Relaxed crystal structures

TmZnAsO (P4/nmm), relaxed in r2SCAN:
{"group": "P4/nmm", "origin": 2, "cell": {"a": 3.886, "c": 8.795}, "sites": [["Tm", "2c", 0.25, 0.25, 0.3811], ["Zn", "2a", 0.75, 0.25, 0], ["As", "2c", 0.25, 0.25, 0.8158], ["O", "2b", 0.75, 0.25, 0.5]]}
